Relaxed structures: amorphous Si67Al33 oxynitride with 25% N

A learned potential made each cell by melting and quenching, and DFT then relaxed it at 0 K.

A cell of the glass, with its volume free (Al13N15O47Si25), relaxed in r2SCAN+rVV10:
100
Lattice="10.5889 0 0 0 10.5889 0 0 0 10.5889" pbc="T T T"
Al 9.671 2.249 0.222
O 10.338 5.531 0.398
Si 6.207 4.404 0.593
Si 1.039 4.543 0.591
Si 3.797 6.142 0.601
O 5.846 1.347 0.719
Si 8.801 5.548 0.916
O 8.117 6.987 1.041
O 5.284 5.626 1.102
O 3.754 7.696 1.131
N 2.341 5.438 1.207
Si 4.649 9.102 1.224
O 0.279 3.205 1.263
N 8.53 1.785 1.529
Al 9.294 0.161 1.624
O 6.192 8.764 1.661
Si 6.892 1.945 1.834
O 6.508 3.538 1.945
O 0.449 7.678 2.002
Si 7.564 8.078 2.115
N 8.784 9.195 2.32
O 8.862 4.811 2.417
Al 1.502 6.416 2.524
O 0.303 10.446 2.535
N 3.835 9.767 2.684
Si 10.362 8.858 2.798
Al 10.202 3.528 3.029
O 6.573 1.249 3.231
O 3.281 2.047 3.18
N 0.918 4.816 3.467
O 7.452 7.21 3.519
O 4.851 7.112 3.585
Si 3.621 0.556 3.687
O 0.715 2.287 3.793
Al 2.191 3.278 3.815
Al 3.585 8.213 3.821
Al 7.901 4.6 3.961
O 8.778 3.04 4.136
N 2.2 7.07 4.103
Al 0.545 0.583 4.16
Si 6.137 6.626 4.303
O 6.281 5.039 4.373
O 0.115 8.864 4.408
Si 6.38 0.681 4.72
O 2.238 0.156 4.767
Si 1.678 5.632 4.8
O 7.06 9.814 4.766
O 4.758 0.662 4.885
O 9.593 0.65 4.983
N 2.772 4.348 5.208
O 8.69 5.31 5.322
Si 8.805 1.987 5.429
O 3.991 8.851 5.534
O 6.257 7.474 5.802
Si 0.17 8.094 5.833
N 7.161 1.704 5.894
O 0.424 6.316 5.9
Al 7.645 8.781 6.007
Al 2.652 9.858 6.315
N 9.151 7.846 6.364
Si 3.834 4.16 6.501
Si 9.308 6.14 6.485
O 9.678 2.676 6.612
O 4.887 2.948 6.601
Si 5.169 8.486 6.622
O 4.519 5.569 6.918
N 1.244 8.825 6.884
Si 6.308 2.393 7.258
O 6.426 9.41 7.265
O 3.567 10.307 7.722
O 7.141 3.698 7.792
O 2.788 3.931 7.767
O 9.466 0.41 7.988
O 1.168 1.668 8.008
Si 10.163 1.901 7.95
O 8.965 5.564 7.965
N 4.446 7.916 8.005
Si 4.862 6.313 8.349
O 1.142 6.597 8.473
Si 1.072 8.212 8.511
N 6.018 1.362 8.59
O 6.452 6.112 8.606
Si 7.618 4.955 8.688
Al 2.237 5.324 8.788
Al 2.346 2.577 8.858
Si 3.721 9.217 8.946
Al 6.33 10.18 9.021
O 9.644 2.777 9.2
O 10.258 8.712 9.164
Si 9.395 10.06 9.321
N 3.781 5.865 9.535
O 2.246 8.807 9.464
O 1.516 3.964 9.739
O 7.871 9.75 9.686
O 3.536 1.836 9.823
Si 5.142 1.954 9.936
O 5.396 3.568 10.072
N 4.826 9.655 10.149
N 7.762 4.695 10.422
O 10.035 0.401 10.562

A cell of the glass, with its volume free (Al12N16O46Si26), relaxed in r2SCAN+rVV10:
100
Lattice="10.4703 0 0 0 10.4703 0 0 0 10.4703" pbc="T T T"
O 2.855 2.237 0.058
O 5.112 5.662 0.108
Si 4.769 7.236 0.144
Si 9.57 1.598 0.172
O 8.15 4.644 0.192
O 10.459 5.94 0.21
Al 3.497 0.605 0.251
Si 9.695 4.494 0.29
O 7.997 1.887 0.72
Al 4.466 3.055 0.793
Si 6.714 8.444 0.892
O 7.186 9.983 0.938
O 5.048 1.213 1.011
O 2.294 10.003 1.049
Si 6.762 0.988 1.347
N 0.142 1.298 1.54
O 6.02 3.794 1.486
O 7.906 7.544 1.472
N 5.183 8.083 1.614
O 3.372 3.887 1.845
O 10.278 4.248 1.844
Si 1.103 0.04 2.134
O 0.184 9.262 2.628
Si 0.742 5.412 2.712
Al 0.063 2.688 2.76
N 2.252 6.197 2.825
O 6.773 1.089 2.942
Si 6.264 4.521 2.944
Al 8.439 6.729 2.889
Si 3.479 5.002 2.957
O 10.151 6.51 3.002
O 7.67 5.215 3.171
O 2.006 0.723 3.354
N 5.047 5.735 3.363
Al 4.983 8.053 3.466
O 1.03 3.994 3.636
O 3.426 9.067 3.723
O 9.442 2.303 3.99
O 5.923 3.311 3.976
Si 10.056 8.866 4.124
Si 6.02 1.722 4.229
Al 2.355 7.546 4.186
O 8.663 7.897 4.217
Si 3.169 0.13 4.418
O 4.541 1.034 4.357
O 6.165 8.823 4.429
N 3.406 4.298 4.578
N 9.147 10.106 4.858
Si 8.898 1.237 5.019
N 0.98 8.432 4.971
Si 1.841 4.13 5.083
Si 4.507 5.499 5.054
Al 7.637 9.059 5.221
N 3.873 7.076 5.283
N 7.217 1.54 5.455
O 1.371 5.54 5.692
O 1.302 2.793 5.769
N 2.553 0.082 6.002
O 5.484 4.988 6.178
O 7.872 4.149 6.342
Si 1.442 9.286 6.362
N 9.384 1.755 6.728
Si 7.813 2.58 6.69
O 9.691 7.105 6.662
O 7.218 6.764 6.811
Si 3.803 7.563 6.932
Si 6.821 5.208 7.029
Al 0.277 5.799 6.981
Si 0.382 2.704 7.125
O 2.394 8.297 7.284
O 5.01 8.568 7.373
N 7.773 9.211 7.394
O 0.274 9.747 7.351
O 10.348 4.194 7.49
Si 8.432 7.58 7.521
Al 2.902 0.946 7.619
O 4.397 1.848 7.556
Al 9.281 0.053 7.809
O 3.62 6.142 7.778
O 7.112 2.29 8.082
N 1.522 2.058 8.209
Si 6.167 9.147 8.388
Si 5.64 1.835 8.544
O 6.681 4.965 8.547
O 1.04 6.468 8.513
O 5.898 0.233 8.892
O 8.9 7.249 9.047
Si 2.628 6.049 9.072
O 3.085 10.298 9.165
O 9.423 0.545 9.456
O 2.341 4.505 9.52
Si 1.638 2.995 9.606
Si 10.4 7.156 9.628
O 5.402 2.974 9.724
N 6.1 8.125 9.75
Al 2.207 8.923 9.973
N 10.403 3.095 10.086
N 3.125 7.335 10.085
O 0.531 8.546 10.056
Al 6.461 4.556 10.202

A cell of the glass, with its volume free (Al13N15O47Si25), relaxed in r2SCAN+rVV10:
100
Lattice="10.8088 0 0 0 10.8088 0 0 0 10.8088" pbc="T T T"
Si 7.516 1.535 0.062
O 0.13 0.367 0.217
Si 1.698 0.616 0.214
O 2.55 7.353 0.23
O 4.849 9.279 0.2
Si 3.046 5.845 0.374
O 6.416 0.355 0.461
O 1.732 4.882 0.744
Al 10.556 5.491 0.735
O 2.043 2.117 0.824
O 6.498 7.346 0.855
N 2.467 10.138 0.98
O 10.578 3.683 1.115
O 8.021 2.381 1.318
Al 7.123 5.646 1.308
Si 1.36 3.413 1.433
O 8.878 5.551 1.521
O 3.97 5.828 1.73
Al 5.671 8.725 1.696
Al 9.303 3.031 2.243
O 0.152 6.319 2.301
O 4.108 8.279 2.563
O 6.585 4.737 2.671
O 6.868 9.331 2.733
Al 2.637 9.491 2.654
O 10.269 1.684 2.793
O 1.649 3.509 3.024
Si 3.878 6.719 3.08
Si 9.426 5.93 3.241
O 8.464 7.297 3.215
O 1.003 8.615 3.44
O 4.176 3.756 3.451
Si 0.925 6.929 3.62
N 9.273 4.253 3.692
Si 8.031 8.813 3.71
Si 5.504 4.633 3.802
N 9.342 9.969 3.898
N 2.5 6.537 4.01
Si 10.001 0.831 4.1
Si 2.812 3.254 4.108
O 5.046 6.2 4.087
O 3.142 10.126 4.16
N 10.474 6.472 4.637
Si 0.013 9.437 4.614
O 2.888 1.801 4.729
N 0.687 0.187 4.781
Si 2.385 0.306 5.166
N 9.099 1.85 5.187
Si 9.419 3.539 5.224
O 5.895 3.961 5.207
O 7.356 8.474 5.179
O 6.357 0.186 5.313
O 2.42 4.164 5.477
Al 2.685 6.015 5.784
Al 7.702 1.057 6.015
O 10.735 3.931 6.149
N 10.593 8.71 6.1
Si 6.628 9.606 6.085
O 8.245 4.274 6.248
Si 10.666 7.022 6.256
Si 6.491 3.911 6.678
O 1.345 6.579 6.666
Si 1.39 3.617 6.766
N 2.755 10.723 6.848
O 6.755 5.958 6.895
O 4.013 6.09 6.94
N 5.272 8.923 6.854
O 8.075 10.292 6.913
O 6.813 2.258 6.957
O 1.4 2.063 7.078
Al 5.4 7.135 7.324
Si 8.258 5.527 7.437
Al 9.741 9.649 7.396
N 9.556 6.55 7.508
Si 4.084 9.908 7.733
Si 1.566 0.673 7.9
O 10.79 0.198 8.05
O 2.151 4.327 7.959
N 5.383 3.895 8.07
Al 3.775 4.879 8.294
Al 5.717 1.907 8.394
O 7.948 4.483 8.641
N 5.088 0.216 8.683
O 3.288 9.007 8.82
O 5.541 7.029 9.051
N 9.828 8.908 9.063
Si 9.645 7.275 9.168
O 2.144 0.786 9.413
Si 6.573 4.06 9.477
O 8.123 6.867 9.663
O 6.929 9.143 9.668
Al 9.949 10.582 9.783
O 8.568 0.77 9.92
N 6.566 2.468 9.856
O 3.755 5.159 9.967
Si 6.713 7.562 9.989
O 10.601 6.363 10.085
Si 5.818 10.273 10.056
Al 3.114 8.914 10.546
O 6.426 5.03 10.695

A cell of the glass, with its volume free (Al12N16O46Si26), relaxed in r2SCAN+rVV10:
100
Lattice="10.6439 0 0 0 10.6439 0 0 0 10.6439" pbc="T T T"
O 6.035 4.805 0.065
N 6.94 7.455 0.132
O 9.881 8.986 0.082
Si 2.651 0.143 0.225
Si 10.526 7.53 0.477
O 6.748 10.567 0.49
O 5.41 2.202 0.558
O 1.412 7.659 0.887
O 1.687 1.198 1.103
Si 5.633 3.659 1.144
N 1.516 4.697 1.272
O 3.228 9.683 1.502
Si 8.312 2.646 1.55
O 9.754 3.409 1.656
N 9.434 6.875 1.722
Si 7.726 7.391 1.651
O 4.224 4.099 1.798
N 6.968 3.463 2.215
Si 2.988 5.098 2.166
O 8.525 1.171 2.256
N 3.728 6.666 2.293
Al 2.383 8.028 2.305
O 7.633 8.786 2.35
Si 0.43 3.985 2.397
Al 7.163 10.436 2.42
O 6.674 6.31 2.601
Si 1.611 1.276 2.715
Si 3.911 10.339 2.906
O 5.476 10.442 2.986
O 3.202 1.121 3.142
N 1.231 2.806 3.321
Si 5.078 6.527 3.295
Si 10.294 6.715 3.277
O 1.079 7.427 3.359
N 0.561 0.143 3.492
Al 6.916 4.684 3.464
O 10.548 5.057 3.524
Al 9.502 0.922 3.829
O 2.668 4.85 3.779
O 2.914 9.34 3.863
O 8.004 10.57 4.143
O 5.32 5.074 4.245
O 5.28 7.769 4.262
O 8.259 4.805 4.478
Si 2.123 3.546 4.581
N 9.478 7.174 4.696
Si 1.56 10.06 4.697
O 9.479 2.346 4.791
Al 9.808 3.909 5.39
Si 8.411 6.146 5.476
O 2.078 0.641 5.618
N 3.401 2.96 5.579
O 0.95 9.001 5.682
Si 7.467 10.473 5.659
O 1.027 4.009 5.793
Si 5.84 7.81 5.799
Al 4.788 4.162 5.863
Al 0.001 7.671 6.024
O 6.453 9.275 5.95
O 6.833 1.226 6.098
N 6.895 6.525 6.139
O 8.845 10.172 6.456
Si 3 1.522 6.592
N 9.081 5.087 6.728
O 4.492 7.681 6.686
N 6.169 3.633 6.944
O 3.688 5.211 6.994
O 4.161 0.545 7.139
O 0.852 6.569 7.107
Al 2.234 3.974 7.238
Al 7.217 5.035 7.294
O 9.265 7.7 7.313
Si 6.854 2.137 7.446
O 2.215 2.322 7.758
Si 4.109 6.632 7.821
Si 9.051 9.272 7.766
O 8.437 2.367 7.953
Al 9.434 6.133 8.24
O 10.55 9.592 8.258
Si 1.436 6.476 8.592
Si 4.702 0.221 8.676
N 6.157 1.241 8.722
O 5.378 6.294 8.744
O 2.872 7.179 8.727
O 1.788 4.838 8.774
O 7.794 5.659 8.909
O 5.256 9.34 8.94
O 7.953 9.405 8.861
Si 9.204 2.305 9.405
O 10.182 3.579 9.538
N 0.048 6.435 9.678
O 10.04 0.951 9.77
Si 0.006 10.107 9.783
N 3.757 0.735 9.894
Si 6.511 6.094 9.894
Al 6.652 9.146 9.961
O 1.535 9.907 10.126
Al 0.74 4.587 10.233
Si 6.529 1.402 10.352
N 7.952 2.356 10.563

A cell of the glass, with its volume free (Al13N15O47Si25), relaxed in r2SCAN+rVV10:
100
Lattice="10.7163 0 0 0 10.7163 0 0 0 10.7163" pbc="T T T"
O 5.309 4.943 0.396
O 8.18 5.836 0.708
N 0.442 8.099 0.829
Si 2.092 7.638 0.906
O 3.308 8.684 0.908
O 8.803 9.491 0.907
N 0.892 4.641 0.96
N 5.985 9.528 0.979
Si 7.473 10.462 1.059
Si 10.396 3.589 1.431
O 3.33 3.889 1.436
Si 10.265 9.304 1.612
O 0.555 10.568 1.616
O 2.421 6.477 1.983
Al 5.12 4.434 2.131
Si 2.121 4.867 2.073
O 0.283 2.34 2.208
Si 8.221 5.482 2.261
O 7.564 0.723 2.368
O 9.32 4.298 2.447
O 5.19 2.683 2.497
O 2.697 1.197 2.569
Si 1.053 0.992 2.651
Al 5.468 9.338 2.695
O 6.826 4.876 2.975
O 9.847 8.904 3.129
Si 4.133 1.707 3.223
O 4.35 5.607 3.26
O 8.397 6.753 3.344
N 3.998 8.607 3.519
O 7.149 9.241 3.536
O 1.89 4.344 3.599
N 5.017 0.268 3.694
Si 8.522 8.337 3.835
Al 6.931 0.342 3.957
Si 4.423 7.056 4.007
O 0.465 0.627 4.079
O 5.987 7.164 4.402
O 3.634 2.536 4.557
Al 6.705 5.639 4.642
Si 4.003 9.905 4.668
Si 2.426 3.524 4.911
O 2.674 10.591 5.31
O 8.834 8.588 5.396
O 3.598 6.905 5.477
Al 0.165 1.258 5.627
O 1.128 2.782 5.659
N 7.132 0.462 5.784
O 9.337 2.005 5.9
O 5.443 5.093 5.954
O 7.873 5.543 5.976
N 4.779 9.41 6.079
N 2.715 4.482 6.288
Si 3.942 5.549 6.424
Si 7.893 1.836 6.515
O 10.487 5.179 6.521
O 6.885 3.046 6.551
Si 6.131 10.1 6.719
Al 1.028 4.087 6.941
Al 3.84 8.092 6.943
N 0.702 0.189 7.047
Si 8.45 8.64 6.975
Si 2.358 10.513 6.952
Si 9.133 5.759 7.076
O 6.854 8.651 7.132
Al 6.734 4.621 7.218
O 9.121 7.3 7.517
O 2.536 9.006 7.516
O 3.362 0.855 7.769
O 3.974 6.5 7.786
N 8.833 9.985 7.992
N 6.033 0.236 8.233
O 8.302 4.913 8.246
O 8.26 1.79 8.306
Si 10.516 10.309 8.363
O 0.894 3.678 8.625
O 5.656 4.828 8.606
Si 7.643 0.24 8.788
Si 4.51 0.828 8.959
O 0.252 8.858 8.96
O 10.516 0.76 9.48
Al 4.516 5.938 9.535
N 10.366 6.056 9.518
Al 0.561 2.288 9.689
O 3.062 4.67 9.748
N 4.607 2.332 9.865
Al 1.228 5.129 9.885
Si 0.294 7.548 9.895
O 4.915 7.607 9.925
O 4.114 10.264 9.862
Si 8.429 2.24 10.03
Al 5.8 3.703 9.955
Al 8.884 5.046 9.991
O 1.952 6.951 10.068
O 7.463 3.513 10.211
N 7.708 0.754 10.407
O 2.036 2.188 10.539
N 9.79 3.114 10.565
Si 3.269 3.186 10.568
Si 4.656 8.997 10.709

A cell of the glass, with its volume free (Al12N16O46Si26), relaxed in r2SCAN+rVV10:
100
Lattice="10.6885 0 0 0 10.6885 0 0 0 10.6885" pbc="T T T"
N 6.028 5.678 0.067
N 2.265 1.947 0.181
Al 10.529 4.71 0.156
N 3.758 3.974 0.371
O 8.674 1.053 0.54
Si 1.828 6.989 0.458
O 3.475 7.27 0.576
Si 6.419 9.24 0.77
N 9.045 5.564 0.881
O 5.317 10.471 0.919
Si 8.758 2.569 1.002
Si 5.082 4.764 1.049
O 0.307 0.048 1.097
N 10.476 2.982 1.085
Si 3.04 2.847 1.421
O 7.903 9.315 1.378
O 5.684 7.986 1.572
Al 9.111 10.488 1.669
O 6.094 3.725 1.779
O 1.326 7.004 2.001
Si 4.336 7.254 2.07
Si 4.506 0.411 2.167
O 4.133 1.977 2.223
O 2.968 10.423 2.249
O 4.523 5.674 2.326
O 2.053 3.608 2.448
Si 1.35 10.622 2.43
O 8.195 2.753 2.494
Si 8.808 5.983 2.452
Si 0.606 2.921 2.677
O 9.647 7.227 2.986
Si 6.998 3.688 3.097
O 0.7 9.297 3.1
Si 0.53 7.7 3.248
O 9.029 0.248 3.316
O 5.72 0.325 3.29
N 0.889 1.341 3.34
O 3.777 7.959 3.373
N 7.819 5.164 3.56
O 10.638 3.971 3.739
N 6.213 3.041 4.447
Si 5.981 1.298 4.585
O 0.897 7.268 4.731
O 6.333 7.75 4.772
Si 8.801 0.021 4.873
Al 4.606 8.048 4.898
Si 0.819 1.086 5.074
O 8.629 9.119 5.144
O 4.488 1.245 5.213
Si 8.091 5.169 5.34
O 2.087 0.135 5.384
Si 0.031 3.884 5.393
N 7.353 0.76 5.475
O 3.948 4.284 5.544
Si 7.72 7.899 5.578
O 0.933 2.583 5.723
O 9.123 3.947 5.736
N 8.846 6.615 5.714
N 10.137 0.477 5.849
Si 5.472 3.849 5.83
O 4.301 9.431 5.867
Si 3.578 0.151 5.994
Al 2.709 5.342 6.036
O 3.634 6.926 5.953
Al 10.651 6.766 6.141
N 6.587 5.161 6.219
N 0.85 5.07 6.297
O 5.474 2.777 7.06
Si 7.487 0.966 7.183
O 7.167 7.945 7.195
O 3.502 0.799 7.479
O 8.218 2.314 7.639
Si 6.64 6.266 7.596
Si 3.654 7.089 7.618
Al 10.175 0.249 7.727
O 0.392 7.413 7.715
O 2.676 5.795 7.846
O 8.465 10.372 7.834
N 6.12 0.371 7.953
Si 4.896 1.508 7.96
N 5.138 6.731 8.247
O 2.857 8.356 8.222
Al 1.237 4.809 8.278
Al 6.915 9.436 8.347
O 0.717 9.952 8.385
O 2.252 3.429 8.591
O 7.739 5.722 8.644
Si 1.248 8.474 8.592
Al 9.232 2.94 8.84
O 10.366 1.563 9.052
O 10.34 4.33 9.06
O 4.565 2.188 9.365
Si 3.192 2.93 9.777
N 6.412 8.695 9.878
Al 5.444 7.185 10.009
O 1.193 8.132 10.203
O 8.225 3.392 10.319
Al 7.677 5.203 10.317
O 1.334 5.577 10.485
Al 0.547 1.456 10.629
